Relaxed point defects in CsNbN2 (Pbca)

Each is one defect in a periodic cell, named by the atoms that it adds and removes. Nearby atoms may have rearranged, and its site needn't be the most stable one. Unless it was free, the lattice is the bulk crystal's, which may come from another functional.

N in place of one Nb atom (Cs32N65Nb31, charge -6), loosely relaxed in r2SCAN:
128
Lattice="12.3819 0 0 0 12.4651 0 0 0 17.5391" pbc="T T T"
N 2.77 2.662 0.115
N 0.468 8.937 0.198
N 8.936 3.106 0.406
N 6.811 9.087 0.436
Nb 11.041 9.251 0.937
Nb 4.502 3.01 0.962
Cs 1.537 6.103 1.124
Nb 4.987 9.279 1.109
Cs 1.562 12.463 1.072
Cs 7.776 0.149 1.192
Nb 10.753 3.198 1.174
Cs 7.748 6.15 1.297
N 10.333 7.687 1.851
N 4.998 1.457 2.011
N 4.388 4.558 2.114
N 4.61 7.684 2.119
N 11.011 10.838 2.066
N 11.127 1.557 2.153
N 11.008 4.723 2.324
N 4.96 10.78 2.319
Cs 1.943 9.408 2.946
Nb 4.719 -0.001 3.302
Cs 1.516 2.942 3.27
Nb 4.621 6.114 3.294
Nb 10.926 6.49 3.29
Cs 8.052 9.371 3.345
Nb 10.874 12.412 3.255
Cs 7.155 3.048 3.688
N 0.1 7.458 3.898
N 2.965 0.033 4.034
N 9.111 12.446 4.091
N 6.333 5.996 4.228
N 3.171 6.285 4.509
N 9.474 6.558 4.601
N 12.174 12.342 4.64
N 6.039 0.076 4.726
N 0.489 4.875 5.192
Nb 1.286 6.497 5.189
Cs 10.603 3.072 5.281
Cs 4.839 9.322 5.372
Nb 1.608 11.945 5.417
Nb 7.774 6.23 5.531
Nb 7.808 12.43 5.543
Cs 10.984 9.474 5.643
N 1.798 10.014 5.909
N 7.957 10.759 6.518
Cs 2.728 3.144 6.633
N 7.956 4.65 6.621
N 7.264 7.705 6.698
N 8.057 1.44 6.767
N 1.824 0.435 6.933
N 1.338 7.238 7.092
Cs 4.741 0.062 7.599
Cs 10.868 5.979 7.555
Cs 4.587 6.208 7.577
Nb 1.707 9.065 7.589
Cs 11.106 0.269 7.696
N 0.054 3.208 7.684
Nb 7.852 9.248 7.728
Nb 7.542 3.078 7.754
N 5.655 3.006 8.165
N 9.588 8.871 8.503
N 3.464 9.132 8.504
N 11.707 3.139 8.675
N 0.25 9.72 8.777
N 6.569 9.602 9.149
N 8.454 3.15 9.467
N 2.925 3.134 9.562
Cs 1.333 5.647 9.7
Cs 1.721 0.182 9.828
Cs 7.787 6.267 9.838
Nb 11.007 9.345 9.761
Cs 7.818 0.053 9.894
Nb 4.693 3.195 9.93
Nb 4.779 9.468 9.893
Nb 10.364 3.128 10.052
N 5.098 4.99 10.74
N 10.485 10.936 10.783
N 4.393 11.145 10.81
N 11.241 7.877 11.03
N 10.854 4.746 11.113
N 10.788 1.536 11.196
N 5.034 1.738 11.277
N 4.757 8.066 11.253
Cs 1.731 9.248 11.82
Cs 1.256 3.029 12.047
Nb 4.602 6.29 12.042
Cs 8.016 9.429 12.025
Nb 4.81 0.058 12.138
Nb 10.921 12.321 12.083
Nb 10.823 6.326 12.16
Cs 7.468 3.332 12.318
N 2.761 5.98 12.69
N 0.366 12.1 12.801
N 8.971 6.454 12.863
N 6.519 12.17 13.026
N 3.409 0.13 13.528
N 5.868 6.134 13.545
N 12.107 6.17 13.647
N 9.624 12.22 13.602
Nb 1.605 0.019 14.234
Cs 10.652 3.104 14.183
Nb 1.58 6.246 14.207
Cs 4.889 9.416 14.16
Cs 11.194 9.358 14.244
Cs 4.369 3.183 14.264
Nb 7.655 6.418 14.266
Nb 7.882 0.053 14.368
N 1.168 1.757 15.031
N 1.927 7.999 15.017
N 7.85 1.872 15.134
N 7.675 8.202 15.064
N 1.906 4.839 15.532
N 8.046 4.999 15.583
N 1.455 11.101 15.621
N 7.542 11.285 15.853
Nb 1.385 3.154 16.372
Nb 1.847 9.361 16.41
Cs 4.707 12.43 16.448
Cs 10.874 0.072 16.521
Nb 7.677 3.299 16.458
Cs 10.783 6.218 16.485
Cs 4.691 6.306 16.518
Nb 7.974 9.502 16.471
N 9.864 9.542 16.961
N 5.84 3.313 17.108
N 3.61 9.481 17.243
N 12.056 3.366 17.257

N in place of one Nb atom (Cs32N65Nb31, charge +1, atomic moments summing to 0.7 μB), loosely relaxed in r2SCAN:
128
Lattice="12.3819 0 0 0 12.4651 0 0 0 17.5391" pbc="T T T"
N 9.092 2.746 0.135
N 6.442 9.164 0.336
Nb 4.521 3.164 0.994
Cs 7.767 6.258 0.983
Nb 10.982 9.336 1.048
Cs 1.52 12.342 0.963
Nb 10.747 3.07 1.095
Cs 1.623 6.244 1.083
Nb 4.633 9.221 1.057
Cs 7.745 0.05 1.185
N 4.702 1.41 1.81
N 10.587 7.686 1.994
N 11.137 1.463 2.114
N 4.303 7.66 2.149
N 4.429 10.798 2.188
N 10.527 4.54 2.345
N 11.243 10.777 2.34
N 4.47 4.493 2.402
Nb 4.535 0.013 3.162
Cs 1.431 3.058 3.186
Cs 7.92 9.323 3.224
Cs 7.534 3.161 3.274
Nb 10.866 6.234 3.259
Cs 1.643 9.295 3.326
Nb 10.901 12.418 3.34
Nb 4.665 6.179 3.355
N 0.314 6.279 3.943
N 6.498 6.325 3.993
N 2.854 0.298 4.076
N 9.131 12.406 4.169
N 6.015 0.045 4.455
N 9.618 6.468 4.729
N 12.169 0.115 4.793
N 3.386 6.229 4.828
Cs 10.664 3.116 5.428
Nb 7.813 6.264 5.429
Cs 4.818 9.365 5.414
Cs 4.457 3.022 5.538
Nb 1.536 6.128 5.458
Nb 1.587 12.425 5.505
Nb 7.677 12.426 5.481
Cs 10.922 9.33 5.556
N 1.868 10.641 6.247
N 1.254 4.409 6.332
N 7.703 4.558 6.34
N 7.708 10.825 6.602
N 7.824 1.469 6.716
N 1.186 7.579 6.72
N 7.442 7.691 6.693
N 1.852 1.299 6.887
Nb 1.656 9.256 7.594
Cs 10.843 0.03 7.662
Nb 1.39 3.01 7.69
Nb 7.627 3.164 7.677
Cs 4.754 6.233 7.651
Cs 10.802 6.163 7.774
Nb 7.798 9.254 7.77
Cs 4.656 12.401 7.777
N 3.354 9.03 8.515
N 12.076 2.823 8.623
N 5.917 3.279 8.591
N 9.554 9.055 8.616
N 0.237 9.744 8.857
N 2.776 3.444 8.98
N 9.025 3.449 9.023
N 6.458 9.32 9.183
Cs 7.794 0.027 9.79
Cs 1.669 6.268 9.81
Nb 4.464 3.227 9.895
Nb 4.657 9.258 9.938
Nb 11.007 9.383 9.861
Cs 1.545 12.459 9.931
Nb 10.702 3.167 9.954
Cs 7.689 6.247 10.085
N 4.536 1.543 10.863
N 4.305 10.911 10.89
N 10.558 10.95 10.921
N 10.476 1.642 11.136
N 11.174 4.731 11.054
N 11.302 7.837 11.064
N 4.564 4.668 11.201
N 4.456 7.795 11.22
Cs 7.912 9.426 12.043
Nb 4.677 12.453 12.002
Cs 7.491 3.13 12.051
Cs 1.484 3.24 12.129
Nb 10.815 12.463 12.118
Nb 11.171 6.289 12.203
Cs 1.645 9.272 12.169
Nb 4.434 6.223 12.363
N 6.484 12.343 12.74
N 0.256 12.458 12.811
N 9.425 6.353 13.083
N 3.362 0.084 13.443
N 0.382 6.224 13.442
N 6.112 6.226 13.384
N 2.788 6.187 13.454
N 9.556 12.312 13.598
Nb 1.587 0.018 14.22
Nb 7.721 0.05 14.234
Cs 10.636 3.126 14.173
Cs 4.831 9.434 14.209
Cs 4.519 3.011 14.325
N 1.58 6.244 14.26
Nb 7.864 6.353 14.283
Cs 10.872 9.401 14.313
N 7.502 1.805 15.053
N 1.476 5.036 15.068
N 1.584 7.45 15.087
N 1.447 10.795 15.226
N 1.351 1.674 15.279
N 7.909 8.006 15.29
N 8.126 4.876 15.512
N 7.319 11.128 15.541
Nb 1.387 3.381 16.232
Nb 1.636 9.09 16.186
Cs 4.573 6.243 16.304
Nb 7.694 3.204 16.401
Cs 11.008 6.266 16.377
Cs 10.851 0.083 16.461
Nb 7.793 9.513 16.523
Cs 4.617 12.369 16.513
N 3.326 9.205 17.139
N 12.186 3.446 17.337
N 2.914 3.355 17.408
N 6.032 3.461 17.364
N 9.499 9.793 17.41
N 0.2 9.064 17.505

N in place of one Nb atom (Cs32N65Nb31, charge -1, atomic moments summing to 0.7 μB), loosely relaxed in r2SCAN:
128
Lattice="12.3819 0 0 0 12.4651 0 0 0 17.5391" pbc="T T T"
N 8.918 2.702 0.241
N 2.771 3.409 0.16
N 6.616 9.233 0.505
N 0.391 9.504 0.505
Cs 7.591 6.197 0.939
Nb 4.539 3.269 1.004
Nb 10.625 2.946 1.127
Nb 4.742 9.328 1.064
Cs 1.505 12.399 1.086
Cs 1.636 6.371 1.15
Nb 11.005 9.325 1.191
Cs 7.707 12.443 1.198
N 4.813 1.57 1.926
N 10.718 7.527 1.921
N 11.111 1.304 2.031
N 4.267 7.805 2.192
N 4.489 10.943 2.165
N 4.702 4.654 2.334
N 10.512 4.392 2.426
N 10.902 10.62 2.654
Nb 4.524 0.108 3.194
Cs 1.334 3.119 3.154
Cs 7.509 3.11 3.298
Nb 10.858 6.128 3.258
Nb 4.697 6.311 3.346
Cs 8 9.272 3.281
Cs 1.71 9.364 3.401
Nb 10.803 12.396 3.396
N 2.773 0.356 4.011
N 0.284 6.122 3.983
N 9.005 0.123 4.083
N 6.472 6.562 4.106
N 5.912 0.06 4.587
N 9.594 6.429 4.713
N 3.367 6.21 4.767
N 12.092 0.114 4.851
Cs 4.346 3.113 5.428
Cs 4.878 9.393 5.433
Nb 1.552 0.03 5.49
Cs 10.655 3.077 5.497
Nb 1.551 6.146 5.466
Nb 7.813 6.227 5.47
Nb 7.658 12.383 5.456
Cs 10.979 9.294 5.574
N 7.594 4.432 6.2
N 1.93 10.748 6.266
N 7.844 10.676 6.389
N 1.341 4.527 6.523
N 1.217 7.691 6.603
N 7.971 1.342 6.741
N 1.845 1.394 6.843
N 7.584 7.535 6.887
Nb 7.543 3.039 7.562
Cs 4.774 6.253 7.601
Nb 1.714 9.313 7.566
Cs 10.892 6.205 7.729
Nb 7.877 9.253 7.746
Cs 10.829 12.45 7.715
Cs 4.609 12.451 7.674
Nb 1.393 3.035 7.785
N 5.745 2.863 8.254
N 3.401 9.024 8.471
N 12.007 2.823 8.584
N 9.598 9.15 8.668
N 0.287 9.749 8.826
N 8.88 3.392 8.956
N 6.497 9.501 9.068
N 2.721 3.369 9.163
Cs 7.727 0.051 9.808
Nb 4.58 3.219 9.789
Cs 1.747 6.326 9.767
Nb 10.57 3.144 9.862
Cs 7.825 6.232 9.892
Nb 4.704 9.429 9.883
Nb 11.089 9.417 9.891
Cs 1.55 12.339 10.003
N 5.164 4.886 10.517
N 4.359 11.185 10.659
N 10.927 4.804 10.847
N 10.722 10.997 10.953
N 10.363 1.678 11.113
N 4.764 1.813 11.146
N 11.379 7.862 11.076
N 4.664 8.085 11.243
Cs 7.96 9.361 11.937
Nb 4.728 0.068 12.007
Cs 1.431 3.237 11.976
Nb 4.783 6.215 11.975
Nb 10.817 0.076 12.133
Cs 7.538 3.169 12.107
Nb 10.962 6.266 12.078
Cs 1.788 8.644 12.643
N 3.179 5.801 12.712
N 6.484 12.184 12.799
N 0.212 0.303 12.868
N 9.288 6.494 12.955
N 3.363 0.05 13.399
N 6.18 6.098 13.42
N 12.361 5.807 13.484
N 9.559 12.314 13.602
Nb 1.598 0.02 14.217
Cs 4.453 3.121 14.212
Cs 10.652 3.054 14.246
N 0.944 5.559 14.235
Cs 4.992 9.524 14.215
Nb 7.846 6.31 14.314
Cs 10.926 9.395 14.288
Nb 7.731 12.461 14.268
N 1.224 4.619 15.004
N 7.46 1.757 15.066
N 1.301 10.857 15.154
N 7.835 7.93 15.393
N 8.269 4.771 15.452
N 1.521 1.495 15.55
N 7.414 11.094 15.612
N 1.309 7.827 15.662
Cs 4.028 6.341 15.868
Nb 1.335 3.17 16.427
Nb 7.632 3.184 16.378
Cs 4.63 0.062 16.517
Cs 11.008 6.327 16.482
Nb 1.653 9.398 16.491
Cs 10.882 12.441 16.464
Nb 7.885 9.467 16.591
N 3.583 9.389 17.079
N 5.887 3.521 17.172
N 12.044 3.282 17.345
N 9.67 9.691 17.338

N in place of one Nb atom (Cs32N65Nb31, charge -3, atomic moments summing to 0.7 μB), loosely relaxed in r2SCAN:
128
Lattice="12.3819 0 0 0 12.4651 0 0 0 17.5391" pbc="T T T"
N 2.788 3.498 0.066
N 8.906 2.68 0.241
N 6.628 9.229 0.509
N 0.404 9.749 0.623
Cs 7.589 6.202 0.868
Cs 1.522 0.115 1.012
Nb 4.503 3.312 0.956
Nb 10.622 2.927 1.131
Cs 1.652 6.408 1.103
Nb 4.755 9.354 1.072
Nb 11.013 9.374 1.215
Cs 7.696 12.428 1.169
N 4.722 1.607 1.923
N 10.797 7.54 1.903
N 11.109 1.269 2.049
N 4.279 7.859 2.243
N 4.536 10.982 2.162
N 4.67 4.709 2.287
N 10.547 4.403 2.418
N 10.766 10.594 2.721
Cs 1.335 3.168 3.124
Nb 4.505 0.144 3.195
Cs 7.489 3.139 3.248
Nb 10.897 6.136 3.241
Nb 4.709 6.33 3.346
Cs 7.976 9.269 3.292
Cs 1.725 9.411 3.398
Nb 10.775 12.395 3.421
N 2.739 0.347 4.011
N 0.325 6.112 3.978
N 8.97 0.197 4.076
N 6.513 6.527 4.061
N 5.892 0.127 4.603
N 9.634 6.428 4.708
N 3.408 6.21 4.799
N 12.064 0.097 4.89
Cs 4.347 3.118 5.437
Nb 7.843 6.223 5.448
Cs 4.892 9.407 5.44
Nb 1.534 0.039 5.506
Cs 10.645 3.064 5.508
Nb 1.581 6.151 5.471
Nb 7.649 12.415 5.46
Cs 10.976 9.287 5.608
N 7.601 4.444 6.209
N 1.931 10.761 6.288
N 7.855 10.697 6.39
N 1.359 4.538 6.537
N 1.218 7.695 6.601
N 8.006 1.342 6.76
N 7.591 7.556 6.84
N 1.853 1.401 6.859
Nb 7.533 3.035 7.567
Cs 4.819 6.276 7.644
Nb 1.723 9.311 7.575
Nb 7.894 9.255 7.737
Cs 4.6 12.444 7.692
Nb 1.415 3.049 7.806
Cs 10.94 6.182 7.752
Cs 10.831 12.439 7.788
N 5.723 2.8 8.229
N 3.416 9.023 8.465
N 12.027 2.845 8.594
N 9.604 9.122 8.672
N 0.305 9.735 8.842
N 8.852 3.368 8.961
N 6.51 9.488 9.061
N 2.748 3.398 9.18
Cs 7.724 0.043 9.847
Nb 4.622 3.221 9.787
Cs 1.734 6.337 9.814
Nb 10.561 3.124 9.867
Cs 7.962 6.233 9.898
Nb 4.717 9.411 9.883
Nb 11.105 9.383 9.911
Cs 1.559 12.339 10.057
N 5.354 4.864 10.448
N 4.381 11.174 10.648
N 10.876 4.743 10.857
N 10.707 10.958 10.968
N 10.348 1.63 11.097
N 4.818 1.808 11.14
N 11.386 7.85 11.087
N 4.668 8.062 11.232
Nb 4.867 6.165 11.906
Nb 4.753 0.056 11.993
Cs 7.964 9.354 11.96
Nb 10.809 0.045 12.134
Cs 7.591 3.185 12.123
Cs 1.362 3.287 12.053
Nb 10.944 6.231 12.12
N 3.258 5.644 12.526
N 0.209 0.279 12.836
N 6.5 12.156 12.792
N 9.199 6.482 12.939
Cs 1.731 8.333 12.853
N 3.391 0.033 13.377
N 12.278 5.753 13.432
N 6.136 6.079 13.46
N 9.567 12.273 13.619
Nb 1.607 0.019 14.189
Cs 10.643 3.041 14.234
Cs 4.452 3.081 14.185
N 0.967 5.641 14.215
Cs 4.995 9.522 14.221
Nb 7.826 6.306 14.325
Cs 10.94 9.351 14.291
Nb 7.738 12.443 14.264
N 7.46 1.74 15.049
N 1.048 4.599 15.037
N 1.297 10.876 15.166
N 7.851 7.943 15.4
N 1.531 1.496 15.469
N 8.259 4.754 15.453
N 7.4 11.091 15.614
Cs 3.739 6.3 15.654
N 1.166 7.92 15.864
Nb 1.293 3.209 16.349
Nb 7.636 3.167 16.368
Cs 11.034 6.239 16.409
Cs 10.922 12.436 16.439
Cs 4.632 0.06 16.486
Nb 1.625 9.502 16.587
Nb 7.898 9.474 16.595
N 3.587 9.409 17.098
N 5.891 3.497 17.154
N 9.683 9.712 17.34
N 12.008 3.202 17.36

N in place of one Nb atom (Cs32N65Nb31, charge -5, atomic moments summing to 0.7 μB), loosely relaxed in r2SCAN:
128
Lattice="12.3819 0 0 0 12.4651 0 0 0 17.5391" pbc="T T T"
N 0.388 8.95 0.14
N 2.766 2.737 0.161
N 8.923 3.084 0.435
N 6.718 8.99 0.416
Nb 4.531 3.031 0.951
Nb 11.001 9.268 0.958
Cs 1.541 0.064 1.101
Cs 1.606 6.171 1.123
Nb 4.915 9.264 1.127
Cs 7.785 0.099 1.169
Nb 10.756 3.17 1.168
Cs 7.733 6.11 1.274
N 10.316 7.675 1.837
N 5.014 1.471 1.993
N 11.142 1.536 2.143
N 4.492 4.581 2.098
N 4.481 7.714 2.185
N 11.042 10.799 2.152
N 11.029 4.698 2.318
N 4.948 10.801 2.288
Cs 1.855 9.472 2.923
Nb 4.711 0.016 3.282
Cs 1.539 3.013 3.261
Nb 4.622 6.115 3.316
Nb 10.932 6.465 3.251
Cs 8.015 9.356 3.31
Nb 10.877 12.413 3.276
Cs 7.201 3.054 3.614
N 0.163 7.343 3.831
N 2.959 0.074 4.016
N 9.102 -0.001 4.081
N 6.365 6.077 4.194
N 3.187 6.12 4.567
N 9.512 6.546 4.6
N 6.035 0.072 4.703
N 12.166 12.375 4.67
Cs 10.591 3.054 5.232
Nb 1.299 6.431 5.213
N 0.481 4.825 5.342
Cs 4.85 9.331 5.337
Nb 1.619 11.973 5.41
Nb 7.804 6.236 5.506
Nb 7.797 12.434 5.527
Cs 11 9.407 5.58
N 1.816 10.042 5.89
N 7.959 10.767 6.505
Cs 2.792 3.144 6.585
N 7.929 4.622 6.561
N 7.334 7.705 6.689
N 8.035 1.45 6.755
N 1.859 0.452 6.927
N 1.314 7.278 7.059
Cs 4.654 6.216 7.514
Cs 4.748 0.053 7.581
Cs 11.05 0.145 7.622
Cs 10.898 5.951 7.629
Nb 1.723 9.09 7.57
N 0.057 2.995 7.729
Nb 7.531 3.087 7.724
Nb 7.878 9.256 7.724
N 5.665 3.016 8.195
N 9.625 8.917 8.498
N 3.49 9.101 8.471
N 11.708 2.98 8.692
N 0.284 9.749 8.784
N 6.584 9.577 9.143
N 8.549 3.261 9.388
N 2.892 3.257 9.513
Cs 7.809 0.042 9.844
Cs 1.677 0.272 9.806
Cs 1.486 5.865 9.77
Cs 7.794 6.264 9.837
Nb 11.042 9.37 9.763
Nb 4.654 3.242 9.931
Nb 4.785 9.461 9.878
Nb 10.369 3.083 10.096
N 5.102 5.016 10.746
N 10.52 10.964 10.802
N 4.395 11.165 10.754
N 11.275 7.887 11.013
N 10.936 4.743 11.051
N 4.907 1.767 11.276
N 4.752 8.091 11.276
N 10.541 1.595 11.39
Cs 1.739 9.364 11.882
Cs 8.023 9.401 12.027
Nb 4.783 0.06 12.106
Cs 1.249 3.125 12.053
Nb 4.629 6.31 12.064
Nb 10.862 6.314 12.118
Nb 10.848 12.318 12.152
Cs 7.458 3.239 12.314
N 2.813 5.969 12.761
N 9.007 6.405 12.814
N 0.305 12.184 12.838
N 6.531 12.236 12.958
N 3.397 0.048 13.512
N 5.912 6.14 13.55
N 12.128 6.146 13.618
N 9.607 12.014 13.664
Nb 1.599 0.058 14.242
Cs 10.673 3.156 14.223
Nb 1.582 6.287 14.227
Nb 7.716 6.358 14.245
Cs 4.905 9.425 14.209
Cs 4.343 3.187 14.287
Cs 11.134 9.3 14.32
Nb 7.849 12.433 14.366
N 1.284 1.828 15.018
N 1.881 8.078 14.973
N 7.799 8.102 15.12
N 7.893 1.756 15.194
N 8.106 4.896 15.512
N 1.88 4.93 15.611
N 1.421 11.174 15.655
N 7.342 11.178 15.774
Nb 1.401 3.206 16.392
Nb 1.794 9.407 16.397
Cs 10.888 0.097 16.518
Nb 7.696 3.241 16.454
Cs 10.808 6.192 16.519
Cs 4.732 6.308 16.505
Nb 7.911 9.465 16.49
Cs 4.647 12.445 16.498
N 5.848 3.3 17.066
N 9.765 9.665 17.055
N 12.042 3.326 17.238
N 3.537 9.476 17.268

Nb in place of one N atom (Cs32N63Nb33, charge -2), loosely relaxed in r2SCAN:
128
Lattice="12.3819 0 0 0 12.4651 0 0 0 17.5391" pbc="T T T"
N 8.971 2.907 0.032
N 11.979 4.049 0.122
N 0.35 9.24 0.204
N 6.586 9.15 0.319
N 2.738 3.075 0.398
Cs 7.599 6.134 1.011
Nb 4.775 9.214 1.025
Cs 1.594 12.339 0.965
Cs 7.779 0.06 1.138
Nb 4.512 3.086 1.151
Nb 10.528 3.282 1.151
Cs 1.555 6.33 1.217
Nb 11.079 9.444 1.156
N 4.915 1.351 1.956
N 4.425 7.547 1.961
N 10.991 1.602 2.075
N 10.694 7.779 2.111
N 4.57 10.711 2.274
N 11.321 10.92 2.416
N 10.044 4.639 2.469
N 4.692 4.444 2.556
Cs 1.305 3.063 3.226
Cs 7.931 9.291 3.173
Nb 4.578 12.398 3.229
Nb 10.891 0.123 3.328
Nb 4.675 6.219 3.348
Nb 10.703 6.269 3.331
Cs 1.764 9.351 3.342
Cs 7.535 3.046 3.39
N 2.831 0.194 4.052
N 0.109 6.017 4.078
N 9.095 12.415 4.08
N 6.36 6.593 4.257
N 3.216 6.377 4.629
N 5.972 12.412 4.599
N 12.143 0.477 4.783
N 9.505 6.718 4.788
Cs 10.878 9.48 5.411
Nb 1.526 0.036 5.478
Cs 4.412 2.997 5.456
Cs 10.75 3.272 5.521
Nb 1.476 6.12 5.458
Cs 4.882 9.347 5.487
Nb 7.715 12.324 5.452
Nb 7.774 6.295 5.56
N 7.755 4.448 6.18
N 1.493 10.68 6.167
N 1.469 4.424 6.408
N 7.818 10.635 6.415
N 7.907 1.331 6.713
N 1.139 7.587 6.706
N 1.99 1.285 6.9
N 7.54 7.487 7.075
Nb 7.636 3.067 7.548
Nb 1.581 9.3 7.536
Cs 4.611 6.18 7.619
Cs 10.921 0.064 7.668
Nb 1.498 2.984 7.725
Cs 10.756 6.486 7.765
Nb 7.817 9.272 7.828
Cs 4.753 12.428 7.779
N 3.369 9.251 8.291
N 5.877 3.121 8.351
N 12.143 2.806 8.586
N 9.492 9.344 8.803
N 9.003 3.316 8.91
N 0.273 9.656 8.932
N 2.824 3.429 9.065
N 6.411 9.55 9.123
Cs 1.547 6.303 9.7
Cs 7.997 0.054 9.82
Nb 4.603 3.146 9.829
Nb 10.707 3.27 9.837
Nb 4.593 9.309 9.816
Cs 7.654 6.101 9.923
Nb 11.028 9.587 10
Cs 1.626 12.291 9.971
N 11.053 5.042 10.559
N 4.708 1.499 10.838
N 4.351 7.682 10.867
N 4.209 10.818 10.947
N 5.04 4.613 11.022
N 10.849 11.255 10.973
N 10.578 1.964 11.27
N 11.131 8.124 11.281
Cs 1.355 3.191 11.684
Cs 7.901 9.345 11.916
Nb 10.876 6.333 12.013
Nb 4.874 12.363 11.976
Cs 7.571 3.086 12.112
Nb 4.591 6.181 12.101
Nb 10.947 0.31 12.244
Cs 1.688 8.881 12.286
N 6.726 12.154 12.58
N 9.106 6.189 12.819
N 0.394 0.288 12.942
N 3.001 5.846 13.155
N 6.042 6.62 13.323
N 12.208 5.992 13.368
N 3.792 0.033 13.535
N 9.65 0.049 13.68
Nb 1.929 12.117 14.066
Nb 7.781 0.027 14.195
Cs 4.338 2.975 14.172
Nb 7.756 6.411 14.201
Cs 4.93 9.444 14.247
Cs 10.961 9.574 14.191
Cs 10.424 3.488 14.371
Nb 1.465 5.675 14.378
N 1.381 3.643 14.644
Nb 0.657 1.773 14.674
N 7.33 1.732 15.043
N 1.492 10.41 14.979
N 7.767 4.846 15.349
N 8.128 7.988 15.283
N 7.471 11.076 15.495
N 1.613 7.272 15.612
Nb 7.482 3.19 16.329
Cs 4.598 6.211 16.284
Nb 1.741 9.06 16.345
Cs 4.777 0.02 16.521
Cs 10.825 0.096 16.54
Cs 10.849 6.61 16.503
Nb 7.947 9.489 16.51
Nb 1.208 3.476 16.758
N 3.533 9.352 17.101
N 5.813 3.4 17.277
N 9.628 9.81 17.429

Nb in place of one N atom (Cs32N63Nb33, charge -1, atomic moments summing to 0.8 μB), loosely relaxed in r2SCAN:
128
Lattice="12.3819 0 0 0 12.4651 0 0 0 17.5391" pbc="T T T"
N 8.97 2.906 0.034
N 11.974 4.037 0.114
N 0.34 9.226 0.193
N 6.576 9.17 0.312
N 2.736 3.051 0.396
Cs 1.595 12.327 0.948
Cs 7.597 6.141 1.013
Nb 4.766 9.216 1.023
Nb 4.517 3.077 1.141
Cs 7.742 0.051 1.178
Nb 10.521 3.285 1.153
Nb 11.073 9.44 1.156
Cs 1.57 6.325 1.256
N 4.917 1.352 1.955
N 4.438 7.557 1.971
N 10.979 1.61 2.079
N 10.702 7.78 2.118
N 4.555 10.718 2.261
N 11.32 10.925 2.396
N 4.695 4.448 2.531
N 10.041 4.643 2.462
Cs 1.317 3.053 3.224
Cs 7.918 9.276 3.173
Nb 4.573 12.399 3.227
Nb 10.891 0.122 3.323
Nb 4.677 6.213 3.346
Nb 10.702 6.265 3.331
Cs 1.761 9.342 3.339
Cs 7.526 3.044 3.392
N 2.828 0.197 4.048
N 0.105 6.01 4.083
N 9.099 12.406 4.079
N 6.36 6.574 4.266
N 3.213 6.362 4.623
N 5.974 12.407 4.589
N 12.142 0.476 4.776
N 9.504 6.72 4.783
Cs 10.877 9.494 5.417
Nb 7.715 12.323 5.447
Nb 1.526 0.041 5.475
Cs 4.415 2.999 5.452
Cs 10.746 3.282 5.532
Nb 1.475 6.121 5.46
Cs 4.876 9.341 5.475
Nb 7.779 6.293 5.565
N 7.765 4.451 6.201
N 1.497 10.687 6.173
N 1.469 4.433 6.423
N 7.807 10.636 6.415
N 7.901 1.336 6.705
N 1.152 7.597 6.704
N 1.987 1.291 6.895
N 7.543 7.494 7.076
Nb 1.581 9.306 7.538
Nb 7.644 3.061 7.558
Cs 4.619 6.182 7.605
Cs 10.911 0.072 7.657
Nb 1.505 2.987 7.729
Cs 10.756 6.491 7.752
Nb 7.813 9.276 7.824
Cs 4.756 12.432 7.757
N 3.37 9.263 8.305
N 5.882 3.117 8.366
N 12.156 2.812 8.599
N 9.489 9.357 8.799
N 9.015 3.293 8.922
N 0.264 9.655 8.93
N 2.836 3.428 9.071
N 6.407 9.558 9.125
Cs 1.544 6.293 9.688
Cs 7.992 0.054 9.825
Nb 4.61 3.143 9.836
Nb 10.717 3.267 9.846
Nb 4.601 9.321 9.817
Cs 7.659 6.096 9.92
Nb 11.02 9.599 9.993
Cs 1.618 12.302 9.95
N 11.045 5.047 10.563
N 4.709 1.486 10.845
N 4.366 7.677 10.847
N 5.049 4.603 11.035
N 4.212 10.827 10.965
N 10.84 11.27 10.969
N 10.603 1.96 11.284
N 11.112 8.132 11.271
Cs 1.366 3.213 11.678
Cs 7.899 9.329 11.925
Nb 10.867 6.347 12.007
Nb 4.861 12.365 11.981
Cs 7.598 3.089 12.116
Nb 4.6 6.187 12.082
Nb 10.97 0.308 12.246
Cs 1.691 8.894 12.242
N 6.711 12.158 12.585
N 9.108 6.189 12.827
N 0.432 0.269 12.938
N 2.982 5.89 13.12
N 6.036 6.614 13.321
N 12.219 6.042 13.357
N 3.787 0.048 13.559
N 9.662 0.054 13.67
Nb 1.952 12.039 14.029
Nb 7.788 0.028 14.183
Cs 4.399 3.021 14.185
Nb 7.751 6.403 14.204
Cs 10.942 9.57 14.209
Cs 4.935 9.42 14.255
Cs 10.408 3.507 14.385
Nb 1.47 5.711 14.353
Nb 0.703 1.801 14.659
N 1.364 3.713 14.68
N 7.336 1.718 15.044
N 1.491 10.378 14.965
N 7.761 4.833 15.343
N 8.111 7.973 15.296
N 7.499 11.075 15.479
N 1.622 7.243 15.634
Nb 7.486 3.179 16.328
Cs 4.613 6.211 16.313
Nb 1.73 9.042 16.348
Cs 4.783 0.01 16.522
Cs 10.837 6.599 16.494
Nb 7.942 9.485 16.508
Cs 10.722 0.105 16.598
Nb 1.206 3.452 16.774
N 3.513 9.334 17.1
N 5.811 3.388 17.259
N 9.621 9.785 17.43
